Relaxed structures: P63/mmc BN(0001) on P42/mcm AgTaF6(102)

12 cells of BN(0001) on 1 of AgTaF6(102), with [11-20] along [010]; the film is strained by +4.3% and −1.1% in the plane and +0.7% along its normal. The learned potential PET-MAD placed the film on the substrate, for up to three pairs of terminations. DFT then relaxed up to 6 Å on each side of the interface, with the rest of the substrate held and the rest of the film rigid, and the same atoms of each slab alone.

The interface (12 Ag, 72 B, 72 F, 72 N and 12 Ta atoms), relaxed in r2SCAN+rVV10:
240
Lattice="4.9509 0 0 0 13.5685 0 0 0 53.76" pbc="T T F"
F 3.425 0.678 7.148
F 1.529 7.424 7.129
F 3.648 5.95 8.127
F 1.317 12.745 8.128
F 1.431 1.985 8.327
F 3.524 8.758 8.293
Ta 2.535 0.473 8.775
Ta 2.424 7.249 8.758
Ag 0.07 3.769 9.097
Ag 4.858 10.542 9.11
F 1.269 5.816 9.293
F 3.698 12.606 9.289
F 3.79 1.663 9.645
F 1.169 8.448 9.614
F 1.616 0.422 10.47
F 3.34 7.22 10.456
F 3.346 4.402 10.667
F 1.604 11.178 10.665
F 1.073 3.183 11.412
F 3.873 9.955 11.415
F 1.515 5.771 12.06
F 3.441 12.544 12.053
Ag 0.061 0.762 12.186
Ag 4.875 7.537 12.193
Ta 2.458 4.142 12.336
Ta 2.49 10.922 12.336
F 3.405 2.506 12.567
F 1.541 9.286 12.569
F 3.829 5.083 13.257
F 1.121 11.867 13.257
F 1.516 3.879 13.964
F 3.435 10.664 13.964
F 1.516 1.138 14.082
F 3.435 7.923 14.082
F 1.121 6.719 14.79
F 3.829 13.504 14.79
F 3.435 2.539 15.395
F 1.516 9.323 15.395
Ta 2.475 0.923 15.716
Ag 0 4.315 15.716
Ta 2.475 7.708 15.716
Ag 0 11.1 15.716
F 3.435 6.091 16.037
F 1.516 12.876 16.037
F 1.121 1.911 16.641
F 3.829 8.696 16.641
F 3.435 0.708 17.349
F 1.516 7.492 17.349
F 1.516 4.751 17.467
F 3.435 11.536 17.467
F 3.829 3.548 18.175
F 1.121 10.332 18.175
F 3.435 6.152 18.779
F 1.516 12.936 18.779
Ag 0 1.144 19.101
Ta 2.475 4.536 19.101
Ag 0 7.928 19.101
Ta 2.475 11.32 19.101
F 1.516 2.92 19.422
F 3.435 9.704 19.422
F 1.121 5.524 20.026
F 3.829 12.309 20.026
F 3.435 4.321 20.734
F 1.516 11.105 20.734
F 3.435 1.58 20.852
F 1.516 8.364 20.852
F 1.121 0.377 21.56
F 3.829 7.161 21.56
F 1.384 2.979 22.063
F 3.564 9.762 22.066
Ta 2.424 1.448 22.461
Ag 4.813 4.935 22.54
Ta 2.525 8.23 22.462
Ag 0.129 11.718 22.539
F 1.543 6.648 22.875
F 3.409 13.437 22.875
F 3.725 2.531 23.357
F 1.222 9.31 23.357
F 1.498 1.249 24.126
F 3.449 8.03 24.128
F 1.017 4.133 24.523
F 3.339 5.295 24.547
F 3.929 10.918 24.534
F 1.609 12.079 24.533
F 1.072 6.624 25.628
F 3.868 13.413 25.629
Ag 4.851 2.124 25.675
Ag 0.094 8.908 25.673
Ta 2.054 5.011 25.922
Ta 2.881 11.803 25.922
F 2.928 3.326 26.286
F 2.002 10.121 26.288
F 0.698 4.341 27.063
F 4.225 11.138 27.079
F 3.103 5.919 27.168
F 1.821 12.72 27.153
N 1.771 0.368 29.934
N 4.246 0.367 29.901
B 0.535 1.131 29.917
B 3.007 1.132 29.915
N 0.533 2.628 29.907
N 3.009 2.629 29.906
B 1.771 3.394 29.914
B 4.247 3.395 29.914
N 1.773 4.89 29.923
N 4.248 4.889 29.932
B 0.534 5.652 29.92
B 3.011 5.655 29.93
N 0.535 7.151 29.902
N 3.01 7.153 29.936
B 1.773 7.916 29.917
B 4.246 7.915 29.918
N 1.773 9.413 29.906
N 4.249 9.412 29.907
B 0.535 10.18 29.913
B 3.011 10.178 29.913
N 0.535 11.674 29.931
N 3.009 11.674 29.921
B 1.771 12.439 29.928
B 4.248 12.437 29.919
B 1.75 0.418 33.198
B 4.226 0.418 33.199
N 0.513 1.183 33.198
N 2.988 1.183 33.198
B 0.514 2.68 33.199
B 2.989 2.68 33.199
N 1.752 3.445 33.198
N 4.227 3.445 33.198
B 1.752 4.941 33.199
B 4.227 4.941 33.199
N 0.514 5.706 33.199
N 2.989 5.706 33.199
B 0.513 7.203 33.199
B 2.989 7.203 33.198
N 1.751 7.967 33.198
N 4.227 7.968 33.198
B 1.751 9.464 33.199
B 4.226 9.464 33.198
N 0.513 10.229 33.198
N 2.989 10.229 33.198
B 0.513 11.726 33.199
B 2.988 11.726 33.199
N 1.751 12.49 33.199
N 4.226 12.49 33.199
N 1.752 0.337 36.461
N 4.227 0.337 36.461
B 0.514 1.101 36.461
B 2.989 1.101 36.461
N 0.514 2.598 36.461
N 2.989 2.598 36.461
B 1.752 3.363 36.461
B 4.227 3.363 36.461
N 1.752 4.859 36.461
N 4.227 4.859 36.461
B 0.514 5.624 36.461
B 2.989 5.624 36.461
N 0.514 7.121 36.461
N 2.989 7.121 36.461
B 1.752 7.886 36.461
B 4.227 7.886 36.461
N 1.752 9.382 36.461
N 4.227 9.382 36.461
B 0.514 10.147 36.461
B 2.989 10.147 36.461
N 0.514 11.644 36.461
N 2.989 11.644 36.461
B 1.752 12.409 36.461
B 4.227 12.409 36.461
B 1.751 0.345 39.718
B 4.227 0.345 39.718
N 0.514 1.109 39.718
N 2.989 1.109 39.718
B 0.514 2.606 39.718
B 2.989 2.606 39.718
N 1.751 3.371 39.718
N 4.227 3.371 39.718
B 1.751 4.867 39.718
B 4.227 4.867 39.718
N 0.514 5.632 39.718
N 2.989 5.632 39.718
B 0.514 7.129 39.718
B 2.989 7.129 39.718
N 1.751 7.894 39.718
N 4.227 7.894 39.718
B 1.751 9.39 39.718
B 4.227 9.39 39.718
N 0.514 10.155 39.718
N 2.989 10.155 39.718
B 0.514 11.652 39.718
B 2.989 11.652 39.718
N 1.751 12.416 39.718
N 4.227 12.416 39.718
N 1.749 0.32 43.105
N 4.225 0.32 43.105
B 0.512 1.085 43.105
B 2.988 1.085 43.105
N 0.511 2.581 43.105
N 2.987 2.581 43.105
B 1.75 3.346 43.105
B 4.226 3.346 43.105
N 1.749 4.843 43.105
N 4.225 4.843 43.105
B 0.512 5.608 43.105
B 2.988 5.608 43.105
N 0.511 7.104 43.105
N 2.987 7.104 43.105
B 1.75 7.869 43.105
B 4.226 7.869 43.105
N 1.749 9.366 43.105
N 4.225 9.366 43.105
B 0.512 10.131 43.105
B 2.988 10.131 43.105
N 0.511 11.627 43.105
N 2.987 11.627 43.105
B 1.75 12.392 43.105
B 4.226 12.392 43.105
B 1.763 0.367 46.466
B 4.238 0.367 46.466
N 0.525 1.131 46.468
N 3 1.131 46.468
B 0.525 2.628 46.466
B 3 2.628 46.466
N 1.762 3.393 46.468
N 4.238 3.393 46.468
B 1.763 4.89 46.466
B 4.238 4.89 46.466
N 0.525 5.654 46.468
N 3 5.654 46.468
B 0.525 7.151 46.466
B 3 7.151 46.466
N 1.762 7.915 46.468
N 4.238 7.915 46.468
B 1.763 9.413 46.466
B 4.238 9.413 46.466
N 0.525 10.177 46.468
N 3 10.177 46.468
B 0.525 11.674 46.466
B 3 11.674 46.466
N 1.762 12.438 46.468
N 4.238 12.438 46.468

The strained slab of P63/mmc BN(0001) alone (72 B and 72 N atoms), relaxed in r2SCAN+rVV10:
144
Lattice="4.9509 0 0 0 13.5685 0 0 0 30.24" pbc="T T F"
N 1.739 0.335 6.741
N 4.214 0.335 6.741
B 0.501 1.099 6.742
B 2.977 1.099 6.742
N 0.501 2.596 6.741
N 2.977 2.596 6.741
B 1.739 3.36 6.741
B 4.215 3.361 6.742
N 1.739 4.858 6.741
N 4.215 4.858 6.741
B 0.501 5.622 6.742
B 2.977 5.622 6.742
N 0.501 7.119 6.741
N 2.976 7.119 6.741
B 1.739 7.883 6.742
B 4.215 7.883 6.742
N 1.739 9.38 6.741
N 4.214 9.381 6.741
B 0.502 10.145 6.742
B 2.977 10.145 6.742
N 0.501 11.642 6.741
N 2.977 11.642 6.741
B 1.739 12.406 6.743
B 4.215 12.406 6.742
B 1.726 0.382 10.106
B 4.202 0.381 10.105
N 0.488 1.146 10.105
N 2.964 1.146 10.106
B 0.489 2.642 10.106
B 2.964 2.642 10.106
N 1.726 3.408 10.106
N 4.202 3.408 10.106
B 1.726 4.904 10.107
B 4.202 4.904 10.107
N 0.488 5.669 10.106
N 2.963 5.669 10.106
B 0.489 7.165 10.106
B 2.964 7.165 10.107
N 1.726 7.93 10.106
N 4.202 7.93 10.106
B 1.726 9.427 10.106
B 4.202 9.427 10.107
N 0.488 10.192 10.106
N 2.964 10.192 10.106
B 0.489 11.688 10.107
B 2.964 11.688 10.106
N 1.726 12.453 10.106
N 4.202 12.453 10.106
N 1.726 0.365 13.493
N 4.201 0.365 13.493
B 0.488 1.13 13.492
B 2.963 1.13 13.492
N 0.488 2.627 13.493
N 2.963 2.627 13.493
B 1.726 3.392 13.492
B 4.201 3.392 13.492
N 1.726 4.888 13.493
N 4.201 4.888 13.493
B 0.488 5.653 13.492
B 2.963 5.653 13.492
N 0.488 7.15 13.493
N 2.963 7.15 13.493
B 1.726 7.915 13.492
B 4.201 7.915 13.492
N 1.726 9.411 13.493
N 4.201 9.411 13.493
B 0.488 10.176 13.492
B 2.963 10.176 13.492
N 0.488 11.672 13.493
N 2.963 11.672 13.493
B 1.726 12.437 13.492
B 4.201 12.437 13.492
B 1.726 0.373 16.749
B 4.201 0.373 16.749
N 0.488 1.138 16.75
N 2.963 1.138 16.75
B 0.488 2.635 16.749
B 2.963 2.635 16.749
N 1.726 3.4 16.75
N 4.201 3.4 16.75
B 1.726 4.896 16.749
B 4.201 4.896 16.749
N 0.488 5.661 16.75
N 2.963 5.661 16.75
B 0.488 7.158 16.749
B 2.963 7.158 16.749
N 1.726 7.922 16.75
N 4.201 7.922 16.75
B 1.726 9.419 16.749
B 4.201 9.419 16.749
N 0.488 10.184 16.75
N 2.963 10.184 16.75
B 0.488 11.68 16.749
B 2.963 11.68 16.749
N 1.726 12.445 16.75
N 4.201 12.445 16.75
N 1.723 0.349 20.137
N 4.199 0.349 20.137
B 0.487 1.114 20.137
B 2.962 1.114 20.137
N 0.486 2.61 20.137
N 2.961 2.61 20.137
B 1.724 3.375 20.137
B 4.2 3.375 20.137
N 1.723 4.872 20.137
N 4.199 4.872 20.137
B 0.487 5.636 20.137
B 2.962 5.636 20.137
N 0.486 7.133 20.137
N 2.961 7.133 20.137
B 1.724 7.898 20.137
B 4.2 7.898 20.137
N 1.723 9.394 20.137
N 4.199 9.394 20.137
B 0.487 10.159 20.137
B 2.962 10.159 20.137
N 0.486 11.656 20.137
N 2.961 11.656 20.137
B 1.724 12.421 20.137
B 4.2 12.421 20.137
B 1.737 0.396 23.498
B 4.212 0.396 23.498
N 0.499 1.16 23.5
N 2.974 1.16 23.5
B 0.499 2.657 23.498
B 2.975 2.657 23.498
N 1.737 3.421 23.5
N 4.212 3.421 23.5
B 1.737 4.919 23.498
B 4.212 4.919 23.498
N 0.499 5.683 23.5
N 2.974 5.683 23.5
B 0.499 7.18 23.498
B 2.975 7.18 23.498
N 1.737 7.944 23.5
N 4.212 7.944 23.5
B 1.737 9.441 23.498
B 4.212 9.441 23.498
N 0.499 10.206 23.5
N 2.974 10.206 23.5
B 0.499 11.703 23.498
B 2.975 11.703 23.498
N 1.737 12.467 23.5
N 4.212 12.467 23.5
